Relaxed structures from a DFT study of these cases:
- an O vacancy with 2 N in place of 2 O beside it near the interface of amorphous HfO2 on amorphous In3GaZn2O8
- an O vacancy near the interface of amorphous HfO2 on amorphous In3GaZn2O8

They can include metastable forms and reference structures, such as a clean host or a free molecule. Learned potentials proposed many of the starting structures, and made any amorphous part.

A periodic cell (Ga10Hf40In30N2O157Zn20, charge +4), relaxed in r2SCAN:
259
Lattice="11 0 0 0 11 0 0 0 26.6804" pbc="T T T"
In 1.746 9.233 0.282
O 4.369 5.712 0.359
O 5.099 10.982 0.518
Ga 0.847 4.075 0.729
O 3.49 8.237 0.754
In 9.627 1.817 0.922
O 10.526 5.383 0.912
Zn 5.088 1.859 1.06
O 0.424 7.764 1.138
O 6.99 5.275 1.43
Zn 6.92 7.368 1.426
O 7.451 9.638 1.484
O 8.869 7.326 1.59
In 9.643 9.382 1.797
O 0.587 2.585 1.872
O 0.732 10.182 1.929
In 1.897 0.927 1.994
O 1.933 5.005 2.029
In 4.884 9.485 1.972
In 3.662 6.478 2.128
Zn 7.237 0.401 2.259
In 8.88 5.252 2.308
O 3.57 2.159 2.38
Ga 0.74 6.436 2.417
O 9.253 0.401 2.475
O 6.381 2.243 2.547
Zn 5.909 4.106 2.477
O 9.126 3.184 2.687
O 5.403 7.585 2.771
O 3.169 10.402 2.963
Zn 3.019 3.758 3.315
O 2.126 7.289 3.347
O 4.578 4.998 3.518
O 5.839 10.674 3.554
Zn 4.346 0.895 3.749
O 10.519 5.867 3.674
In 1.596 9.223 3.732
In 10.995 3.381 3.842
Zn 7.784 2.397 3.922
O 10.307 9.08 3.909
O 0.732 1.27 4.193
O 7.893 5.639 4.201
In 9.997 0.128 4.49
In 5.798 6.597 4.639
In 9.267 7.373 4.649
O 1.822 3.814 4.862
O 8.067 0.692 4.956
O 7.316 8.082 4.966
In 6.697 9.955 5.34
O 3.598 1.438 5.399
O 9.726 3.558 5.487
O 7.05 3.072 5.63
O 3.904 6.917 5.747
Ga 8.045 4.645 5.785
O 1.899 9.227 5.813
In 1.614 1.398 6.107
In 2.649 5.278 6.12
O 6.324 5.472 6.314
O 4.788 9.734 6.38
O 10.733 0.146 6.513
O 9.936 7.946 6.548
Ga 3.423 8.473 6.571
Zn 5.465 3.545 6.74
Ga 4.298 0.472 6.799
In 7.709 1.48 6.929
Zn 0.303 9.249 6.914
O 7.534 10.413 7.226
In 10.625 4.007 7.308
O 5.629 1.57 7.396
O 3.794 4.159 7.401
O 8.88 5.285 7.376
O 1.023 5.573 7.368
O 2.746 0.477 7.787
O 0.854 2.382 7.854
Ga 9.128 7.055 7.884
Zn 6.431 6.072 8.076
O 9.114 2.49 8.155
O 2.981 8.122 8.403
In 10.397 0.66 8.537
O 6.343 4.066 8.709
O 7.551 7.581 8.709
O 0.559 9.779 8.844
Zn 1.368 6.709 8.912
In 7.063 9.707 9.081
Zn 2.151 2.086 9.283
O 10.344 6.891 9.262
In 2.681 10.024 9.345
Zn 5.407 1.291 9.361
In 4.352 4.446 9.417
O 4.907 10.394 9.573
In 7.879 3.247 9.741
O 5.359 6.388 9.69
O 9.114 10.07 9.705
O 7.281 1.154 9.754
O 4.022 2.465 9.858
O 2.719 5.679 10.045
Ga 10.55 8.87 10.238
O 10.462 1.302 10.493
In 3.773 7.426 10.476
O 2.321 0.546 10.673
O 1.168 7.819 10.704
O 8.131 5.253 10.933
Ga 9.799 6.177 10.898
O 1.63 3.039 11.023
In 6.959 7.066 10.978
O 6.55 9.095 11.095
In 8.621 0.542 11.258
O 9.052 7.791 11.319
O 3.432 9.136 11.532
Ga 5.071 10.148 11.541
O 8.575 2.757 11.706
Zn 0.81 0.338 11.782
In 10.709 2.983 11.844
In 3.555 1.958 11.894
In 2.112 4.862 11.878
O 10.929 5.162 11.869
O 10.825 9.687 12.035
O 4.065 4.069 12.055
O 5.411 0.911 12.214
O 5.216 6.8 12.387
Zn 7.904 4.244 12.734
In 1.404 8.343 12.71
O 8.071 10.693 13.041
O 10.791 1.338 13.132
Ga 4.905 5.177 13.219
In 9.123 8.795 13.16
O 2.198 6.407 13.388
O 2.562 0.961 13.484
O 5.13 9.883 13.626
O 1.195 3.771 13.713
O 6.394 4.294 13.826
O 10.683 7.478 13.761
Zn 5.71 8.06 13.837
O 7.572 7.644 13.888
N 9.342 4.813 14.008
Hf 6.298 0.441 14.195
Hf 0.317 5.615 14.216
Zn 3.33 10.364 14.319
O 2.228 8.748 14.633
Zn 9.716 0.683 14.654
Hf 1.186 1.937 14.675
O 4.178 5.291 14.944
O 5.131 1.933 15.07
N 9.288 5.421 15.099
O 8.016 0.487 15.385
O 10.345 2.531 15.413
Hf 3.078 7.006 15.395
O 0.433 10.989 15.427
Zn 7.708 6.665 15.488
O 4.865 7.966 15.625
Hf 5.658 3.92 15.783
O 1.352 5.963 15.967
O 2.397 2.377 16.201
O 5.824 10.773 16.168
O 3.063 10.713 16.261
O 7.362 2.842 16.391
O 6.541 5.535 16.526
Hf 9.213 3.613 16.637
Hf 1.326 9.762 16.705
Hf 4.287 1.187 16.863
O 7.618 7.956 16.994
Hf 5.758 8.932 17.191
Hf 7.684 0.865 17.312
O 2.514 7.861 17.296
O 10.756 8.217 17.35
O 4.516 3.416 17.356
O 0.138 4.155 17.566
O 9.42 10.738 17.694
Hf 2.039 3.336 17.908
Hf 0.854 6.552 17.901
O 8.734 4.941 18.038
O 9.206 2.191 18.147
O 5.886 1.28 18.305
Hf 9.01 8.806 18.335
Hf 7.026 6.058 18.431
O 5.315 7.428 18.482
O 4.468 9.927 18.51
O 7.176 10.025 18.489
O 1.244 10.693 18.465
O 3.309 1.838 18.666
O 2.238 5.165 18.801
O 0.853 2.184 19.097
Hf 10.463 0.59 19.251
O 5.997 4.769 19.372
Hf 5.195 2.986 19.482
Hf 10.136 3.771 19.475
O 8.333 7.26 19.524
Hf 3.659 8.191 19.478
O 10.723 5.896 19.557
O 1.524 7.691 19.703
O 10.047 9.483 19.954
Hf 2.475 0.69 20.138
Hf 5.889 10.728 20.053
O 6.808 2.387 20.481
O 8.653 4.551 20.611
O 4.487 1.049 20.735
O 9.798 2.003 20.659
O 3.631 6.599 20.736
Hf 1.566 5.768 20.758
O 2.678 9.724 20.751
O 5.054 9.063 20.918
O 0.585 0.202 21.011
O 0.475 4.006 21.073
O 4.259 3.696 21.157
Hf 9.294 6.366 21.176
Hf 0.679 9.083 21.229
O 7.344 10.633 21.362
O 2.261 1.932 21.744
O 0.131 6.993 21.887
Hf 7.521 3.454 21.955
Hf 0.26 2.122 22.134
O 8.032 7.613 22.118
Hf 4.435 5.488 22.281
O 6.44 5.173 22.389
O 2.276 5.619 22.617
Hf 4.141 2.15 22.68
Hf 3.899 9.125 22.652
Hf 8.194 9.529 22.693
O 1.962 8.565 22.84
O 10.217 9.401 22.788
O 8.893 5.345 23.033
O 4.19 0.029 23.125
O 6.21 2.347 23.209
O 8.944 2.593 23.23
O 4.825 7.364 23.296
O 0.589 0.669 23.728
O 4.062 4.037 23.653
O 0.464 3.25 23.82
Hf 7.277 6.569 23.822
Hf 1.375 6.876 23.896
O 7.274 8.632 24.289
O 8.625 10.916 24.257
Hf 9.745 4.203 24.538
O 3.217 1.824 24.571
Hf 7.525 1.693 24.662
Hf 10.51 10.236 24.714
O 6.139 0.182 24.913
O 10.946 5.898 24.916
O 3.758 9.183 24.874
O 5.769 5.78 25.01
O 2.819 6.303 25.105
Hf 4.136 0.111 25.279
Hf 1.188 1.883 25.279
O 0.596 8.492 25.257
O 8.051 3.501 25.444
O 8.436 6.227 25.479
Hf 3.881 4.296 25.626
Hf 4.512 7.367 25.626
Hf 7.284 9.889 26.094
O 10.858 0.547 26.211
O 10.605 3.115 26.181
O 9.296 9.136 26.221
O 5.324 3.113 26.327
O 2.183 3.497 26.287
Zn 6.776 4.65 26.308
Hf 10.043 7.105 26.366
O 2.399 0.291 26.52
O 7.923 0.96 26.637
O 6.053 8.282 26.588

A periodic cell (Ga10Hf40In30N2O157Zn20, charge +4), relaxed in r2SCAN:
259
Lattice="11 0 0 0 11 0 0 0 26.6804" pbc="T T T"
O 7.912 0.935 0.019
O 4.38 5.739 0.341
In 1.724 9.258 0.294
O 5.07 0.026 0.549
O 3.477 8.26 0.734
Ga 0.84 4.086 0.753
O 10.506 5.399 0.923
In 9.642 1.832 0.957
Zn 4.987 1.904 1.069
O 0.383 7.797 1.153
O 7 5.326 1.417
Zn 6.913 7.418 1.463
O 7.437 9.616 1.487
O 8.847 7.346 1.614
In 9.656 9.387 1.805
O 0.554 2.625 1.927
In 1.855 0.966 2.037
O 1.93 5.047 2.015
In 4.815 9.507 1.971
O 0.718 10.212 1.953
Zn 7.18 0.449 2.085
In 3.649 6.5 2.104
In 8.872 5.258 2.341
O 3.535 2.188 2.417
Zn 5.9 4.134 2.415
Ga 0.727 6.46 2.429
O 9.193 0.395 2.477
O 6.38 2.271 2.504
O 9.101 3.196 2.777
O 5.38 7.617 2.772
O 3.131 10.426 2.992
Zn 3 3.808 3.344
O 2.12 7.334 3.314
O 4.588 5.016 3.477
O 5.822 10.731 3.484
O 10.496 5.898 3.682
Zn 4.297 0.903 3.782
In 1.56 9.239 3.777
Zn 7.702 2.378 3.945
O 10.268 9.095 3.914
In 10.949 3.424 3.974
O 0.659 1.311 4.247
O 7.868 5.642 4.239
In 9.938 0.134 4.525
In 5.741 6.581 4.658
In 9.222 7.389 4.675
O 1.82 3.892 4.866
O 8.006 0.705 4.979
O 7.25 8.079 4.959
In 6.634 9.963 5.298
O 3.507 1.443 5.407
O 7.033 3.09 5.672
O 9.764 3.658 5.668
Ga 8.083 4.644 5.819
O 3.85 6.899 5.767
O 1.856 9.187 5.841
In 1.526 1.394 6.187
In 2.578 5.28 6.231
O 6.248 5.434 6.345
O 4.72 9.75 6.311
O 10.69 0.113 6.535
O 9.884 7.99 6.548
Ga 3.39 8.459 6.612
Ga 4.224 0.471 6.798
Zn 5.471 3.591 6.8
In 7.627 1.458 6.987
Zn 0.294 9.233 6.979
O 7.401 10.399 7.209
O 5.53 1.623 7.383
O 8.747 5.382 7.413
O 3.805 4.188 7.473
O 0.984 5.549 7.507
In 10.479 4.029 7.706
O 2.691 0.435 7.79
O 0.802 2.359 7.939
Ga 9.075 7.131 7.907
Zn 6.436 6.037 8.138
O 9.032 2.375 8.159
O 2.952 8.133 8.436
In 10.306 0.612 8.568
O 7.475 7.607 8.717
O 6.329 4.056 8.759
O 0.506 9.764 8.9
Zn 1.262 6.615 9.076
In 6.991 9.715 9.088
O 10.287 7.035 9.294
Zn 5.362 1.329 9.377
Zn 2.064 2.128 9.371
In 2.626 10.033 9.382
In 4.355 4.458 9.531
O 4.856 10.421 9.583
O 7.224 1.182 9.697
O 5.279 6.42 9.707
O 9.033 10.058 9.722
O 3.947 2.469 9.874
In 7.933 3.361 9.853
O 9.987 4.32 9.854
O 2.65 5.598 10.199
Ga 10.453 8.794 10.254
O 10.372 1.244 10.528
In 3.656 7.409 10.517
O 2.256 0.581 10.699
O 1.2 7.764 10.747
Ga 9.607 5.931 10.848
In 6.878 7.123 11.055
O 6.534 9.148 11.117
O 1.596 3.07 11.19
O 7.795 5.279 11.162
In 8.468 0.584 11.263
O 9.059 7.7 11.329
O 3.382 9.169 11.546
In 10.547 3.031 11.644
Ga 5.033 10.147 11.562
Zn 0.726 0.375 11.794
In 3.583 1.926 11.918
O 8.4 2.718 11.862
O 10.839 9.662 12.014
O 4.161 4.038 12.078
In 2.199 4.792 12.132
O 5.438 0.9 12.193
O 5.132 6.841 12.42
N 10.223 5.032 12.513
In 1.404 8.392 12.757
Zn 8.287 4.46 13.031
O 10.825 1.453 13.132
In 9.118 8.768 13.134
O 8.093 10.668 13.055
Ga 5.094 5.161 13.174
O 2.142 6.46 13.405
O 2.608 0.981 13.519
O 5.137 9.898 13.626
O 6.571 4.302 13.822
O 1.296 3.924 13.936
O 7.544 7.655 13.855
Zn 5.698 8.072 13.88
O 10.713 7.644 13.951
Hf 6.349 0.439 14.199
Hf 0.2 5.735 14.322
Zn 3.357 10.384 14.352
Zn 9.777 0.636 14.625
Hf 1.217 2.025 14.637
O 2.3 8.74 14.673
N 9.233 5.131 14.835
O 4.265 5.286 14.881
O 5.186 1.948 15.044
O 8.068 0.473 15.383
Zn 7.924 6.575 15.364
Hf 3.123 6.98 15.393
O 0.492 10.921 15.357
O 10.404 2.379 15.519
O 4.885 7.958 15.653
Hf 5.727 3.923 15.752
O 1.374 6.015 16.005
O 5.848 10.767 16.143
O 2.449 2.342 16.202
O 3.111 10.712 16.293
O 7.413 2.827 16.373
Hf 9.248 3.675 16.46
O 6.668 5.531 16.452
Hf 1.361 9.767 16.671
Hf 4.329 1.207 16.837
O 7.691 7.928 16.942
Hf 5.835 8.927 17.171
Hf 7.761 0.897 17.307
O 4.585 3.418 17.326
O 2.6 7.84 17.346
O 10.811 8.215 17.348
O 0.161 4.14 17.505
O 9.485 10.722 17.662
Hf 2.043 3.326 17.882
Hf 0.92 6.586 17.926
O 8.787 4.899 17.998
O 9.227 2.171 18.166
O 5.929 1.279 18.293
Hf 9.051 8.803 18.298
Hf 7.085 6.054 18.369
O 5.384 7.417 18.466
O 4.537 9.905 18.512
O 7.237 10.024 18.472
O 1.278 10.704 18.457
O 3.35 1.859 18.661
O 2.261 5.135 18.812
O 0.875 2.191 19.092
Hf 10.489 0.59 19.227
O 6.057 4.756 19.315
Hf 10.13 3.747 19.401
Hf 3.708 8.176 19.445
Hf 5.226 2.988 19.451
O 10.751 5.885 19.541
O 8.379 7.24 19.49
O 1.557 7.683 19.722
O 10.075 9.472 19.945
Hf 5.924 10.732 20.025
Hf 2.504 0.687 20.109
O 6.821 2.375 20.487
O 8.675 4.539 20.588
O 4.512 1.036 20.727
O 9.819 1.997 20.661
O 3.666 6.585 20.719
O 2.713 9.72 20.735
Hf 1.583 5.74 20.751
O 5.094 9.065 20.919
O 0.62 0.205 21.002
O 4.301 3.697 21.146
O 0.478 4.001 21.063
Hf 9.325 6.351 21.139
Hf 0.708 9.088 21.207
O 7.38 10.633 21.347
O 2.29 1.938 21.728
Hf 7.551 3.447 21.936
O 0.149 6.985 21.888
Hf 0.292 2.135 22.103
O 8.067 7.606 22.099
Hf 4.454 5.486 22.264
O 6.461 5.169 22.372
O 2.298 5.619 22.613
Hf 3.921 9.14 22.623
Hf 4.157 2.15 22.662
Hf 8.22 9.522 22.666
O 1.981 8.573 22.834
O 10.238 9.413 22.787
O 8.909 5.328 23.024
O 4.206 0.041 23.129
O 6.23 2.348 23.224
O 8.935 2.586 23.255
O 4.833 7.371 23.288
O 4.076 4.035 23.647
O 0.604 0.671 23.735
O 0.459 3.248 23.822
Hf 7.296 6.559 23.787
Hf 1.379 6.884 23.868
O 7.284 8.626 24.267
O 8.616 10.903 24.278
Hf 9.749 4.2 24.539
O 3.222 1.834 24.575
Hf 7.525 1.703 24.663
Hf 10.523 10.244 24.703
O 6.142 0.185 24.939
O 10.958 5.902 24.914
O 3.774 9.195 24.864
O 5.785 5.791 24.99
O 2.829 6.31 25.093
Hf 4.132 0.119 25.28
Hf 1.19 1.892 25.282
O 0.6 8.496 25.259
O 8.063 3.485 25.485
O 8.443 6.223 25.466
Hf 3.865 4.314 25.612
Hf 4.52 7.378 25.592
Hf 7.305 9.862 26.041
O 10.848 0.557 26.218
O 10.611 3.123 26.202
O 9.301 9.131 26.227
O 2.181 3.505 26.305
Zn 6.786 4.683 26.292
O 5.315 3.157 26.358
Hf 10.048 7.1 26.352
O 2.392 0.304 26.532
O 6.064 8.294 26.582

A periodic cell (Ga10Hf40In30N2O157Zn20, charge +3, net moment 1 μB), relaxed in r2SCAN:
259
Lattice="11 0 0 0 11 0 0 0 26.6804" pbc="T T T"
In 1.714 9.216 0.3
O 4.296 5.701 0.359
O 5.084 0.006 0.545
Ga 0.81 4.059 0.737
O 3.455 8.213 0.771
In 9.622 1.777 0.939
O 10.507 5.378 0.947
Zn 5.131 1.907 1.098
O 0.376 7.76 1.169
O 6.938 5.236 1.373
Zn 6.861 7.282 1.386
O 8.815 7.307 1.514
O 7.454 9.642 1.486
O 0.581 2.541 1.849
In 9.613 9.318 1.881
In 1.908 0.893 2.003
In 4.896 9.462 1.957
O 0.719 10.16 1.956
O 1.858 4.971 2.092
In 3.622 6.448 2.156
Zn 7.237 0.383 2.301
In 8.825 5.262 2.3
O 3.569 2.131 2.369
O 9.252 0.37 2.53
Ga 0.663 6.424 2.453
O 6.363 2.217 2.647
O 9.119 3.16 2.668
Zn 6.068 4.163 2.756
O 5.382 7.557 2.777
O 3.192 10.375 2.971
Zn 3.017 3.714 3.292
O 2.07 7.249 3.388
O 4.494 4.995 3.58
O 5.868 10.601 3.584
Zn 4.413 0.886 3.724
O 10.374 5.934 3.707
In 10.977 3.311 3.815
In 1.612 9.216 3.753
Zn 7.833 2.322 3.989
O 7.48 5.232 3.968
O 10.348 9.068 4.005
O 0.785 1.238 4.158
In 10.045 0.126 4.549
In 5.814 6.579 4.649
O 1.822 3.735 4.885
O 7.447 7.98 4.926
In 9.472 7.379 5.027
O 8.102 0.618 5.056
In 6.768 9.864 5.342
O 3.673 1.474 5.365
O 9.729 3.462 5.462
Ga 8.005 4.6 5.643
O 7.058 2.999 5.7
O 3.948 6.94 5.775
O 1.951 9.241 5.829
In 2.711 5.264 6.041
In 1.687 1.604 6.05
O 6.368 5.473 6.347
O 4.828 9.748 6.391
O 10.848 0.288 6.535
O 9.15 5.769 6.559
Ga 3.465 8.505 6.57
Ga 4.323 0.496 6.777
Zn 5.508 3.575 6.82
O 10.058 8.198 6.855
Zn 0.451 9.451 7.02
In 7.685 1.435 7.051
O 1.052 5.677 7.22
In 10.563 4.136 7.319
O 7.428 10.357 7.288
O 5.605 1.593 7.448
O 3.805 4.227 7.447
O 2.757 0.569 7.749
O 0.932 2.56 7.834
Ga 9.449 6.93 8.038
O 9.15 2.526 8.071
Zn 6.63 6.074 8.111
O 3.027 8.238 8.443
In 10.543 0.933 8.513
O 6.431 4.126 8.698
Zn 1.583 6.759 8.69
O 7.806 7.468 8.744
O 0.575 9.986 8.965
O 9.606 5.074 9.123
In 7.077 9.478 9.071
Zn 2.22 2.265 9.261
In 2.705 10.189 9.345
Zn 5.47 1.407 9.412
In 4.431 4.563 9.441
O 10.819 7.32 9.471
O 7.325 1.483 9.743
In 8.094 3.527 9.746
O 4.849 10.543 9.676
O 5.521 6.372 9.752
O 8.942 10.181 9.774
O 4.06 2.595 9.883
O 2.747 5.966 10.099
Ga 10.347 9.038 10.114
O 10.459 1.353 10.518
In 4.074 7.577 10.467
O 2.345 0.704 10.694
Ga 9.78 6.09 10.732
O 6.185 8.875 10.942
O 1.595 3.192 10.971
In 8.534 0.736 11.237
O 9.052 7.785 11.241
O 8.067 5.273 11.283
In 6.995 7.005 11.354
O 3.172 9.127 11.47
Ga 5 10.232 11.573
Zn 0.783 0.376 11.714
O 8.671 2.833 11.794
In 2.087 4.988 11.844
O 0.055 9.546 11.813
In 3.571 2.045 11.911
In 10.757 3.047 11.934
O 10.927 5.335 11.959
O 4.007 4.142 12.064
O 5.441 0.969 12.23
O 5.098 6.834 12.481
In 1.506 8.447 12.837
O 8.002 10.611 12.9
Zn 8.009 4.217 12.971
In 9.15 8.82 13.068
O 10.821 1.292 13.16
Ga 4.86 5.181 13.266
O 2.195 6.501 13.362
O 2.627 1.015 13.51
O 5.074 9.89 13.543
O 1.146 3.797 13.711
O 7.537 7.61 13.713
O 6.343 4.274 13.818
O 10.72 7.666 13.787
Zn 5.678 8.09 13.912
Hf 6.312 0.443 14.196
Hf 0.202 5.714 14.181
N 9.387 4.619 14.334
Zn 3.347 10.446 14.404
Hf 1.211 1.985 14.672
O 2.313 8.778 14.726
Zn 9.815 0.617 14.778
O 4.161 5.276 14.995
O 5.17 1.934 15.063
O 8.043 0.466 15.325
N 9.446 5.59 15.327
Zn 7.843 6.747 15.426
Hf 3.087 6.985 15.435
O 0.52 10.877 15.37
O 10.454 2.35 15.628
O 4.881 7.965 15.66
Hf 5.712 3.922 15.786
O 1.336 5.991 15.915
O 5.808 10.738 16.103
O 2.45 2.401 16.186
O 7.412 2.829 16.335
O 3.081 10.735 16.328
O 6.651 5.542 16.444
Hf 9.238 3.716 16.466
Hf 1.354 9.721 16.726
Hf 4.318 1.214 16.863
O 7.641 7.993 16.938
Hf 5.784 8.944 17.21
Hf 7.75 0.906 17.294
O 2.538 7.819 17.324
O 4.576 3.405 17.354
O 10.778 8.195 17.352
O 0.135 4.206 17.537
O 9.461 10.707 17.628
Hf 2.006 3.322 17.896
Hf 0.835 6.497 17.88
O 8.679 4.787 18.087
O 9.194 2.146 18.159
O 5.921 1.277 18.276
Hf 9.028 8.799 18.311
Hf 7.045 6.022 18.386
O 5.337 7.411 18.466
O 4.495 9.912 18.528
O 7.208 10.041 18.482
O 1.255 10.678 18.474
O 3.314 1.848 18.663
O 2.238 5.142 18.784
O 0.832 2.172 19.06
Hf 10.456 0.583 19.224
Hf 10.059 3.731 19.419
O 5.992 4.772 19.353
Hf 5.199 2.983 19.476
O 10.697 5.877 19.534
O 8.336 7.226 19.475
Hf 3.667 8.159 19.478
O 1.516 7.666 19.705
O 10.035 9.476 19.94
Hf 2.476 0.67 20.123
Hf 5.899 10.721 20.053
O 6.803 2.377 20.48
O 9.789 1.973 20.649
O 8.647 4.526 20.637
O 4.488 1.03 20.725
Hf 1.539 5.737 20.743
O 3.631 6.568 20.719
O 2.679 9.705 20.742
O 5.057 9.053 20.927
O 0.587 0.191 20.994
O 0.453 3.985 21.042
O 4.264 3.684 21.155
Hf 9.28 6.346 21.161
Hf 0.675 9.069 21.212
O 7.341 10.621 21.374
O 2.255 1.921 21.724
O 0.113 6.974 21.876
Hf 7.503 3.441 21.965
Hf 0.249 2.118 22.112
O 8.013 7.595 22.098
Hf 4.415 5.479 22.284
O 6.419 5.156 22.402
O 2.254 5.608 22.6
Hf 4.124 2.136 22.679
Hf 3.89 9.123 22.656
Hf 8.187 9.504 22.695
O 1.949 8.557 22.833
O 10.211 9.38 22.782
O 8.88 5.338 23.03
O 4.178 0.027 23.133
O 6.19 2.323 23.208
O 8.929 2.574 23.22
O 4.804 7.355 23.291
O 0.573 0.662 23.721
O 4.035 4.024 23.65
O 0.443 3.24 23.811
Hf 7.26 6.554 23.823
Hf 1.345 6.865 23.882
O 7.267 8.61 24.292
O 8.617 10.898 24.254
Hf 9.725 4.197 24.535
O 3.19 1.814 24.575
Hf 7.513 1.67 24.655
Hf 10.504 10.222 24.71
O 6.132 0.158 24.924
O 10.937 5.881 24.927
O 3.753 9.183 24.882
O 5.746 5.781 25.024
O 2.799 6.301 25.077
Hf 4.127 0.112 25.303
Hf 1.162 1.878 25.273
O 0.588 8.477 25.262
O 8.018 3.491 25.409
O 8.43 6.215 25.46
Hf 3.85 4.28 25.625
Hf 4.479 7.356 25.635
Hf 7.291 9.877 26.107
O 10.843 0.536 26.205
O 10.572 3.108 26.182
O 9.291 9.131 26.213
O 5.289 3.068 26.281
O 2.148 3.501 26.29
Zn 6.718 4.581 26.299
Hf 10.013 7.106 26.365
O 2.379 0.267 26.524
O 7.917 0.957 26.636
O 6.014 8.297 26.606
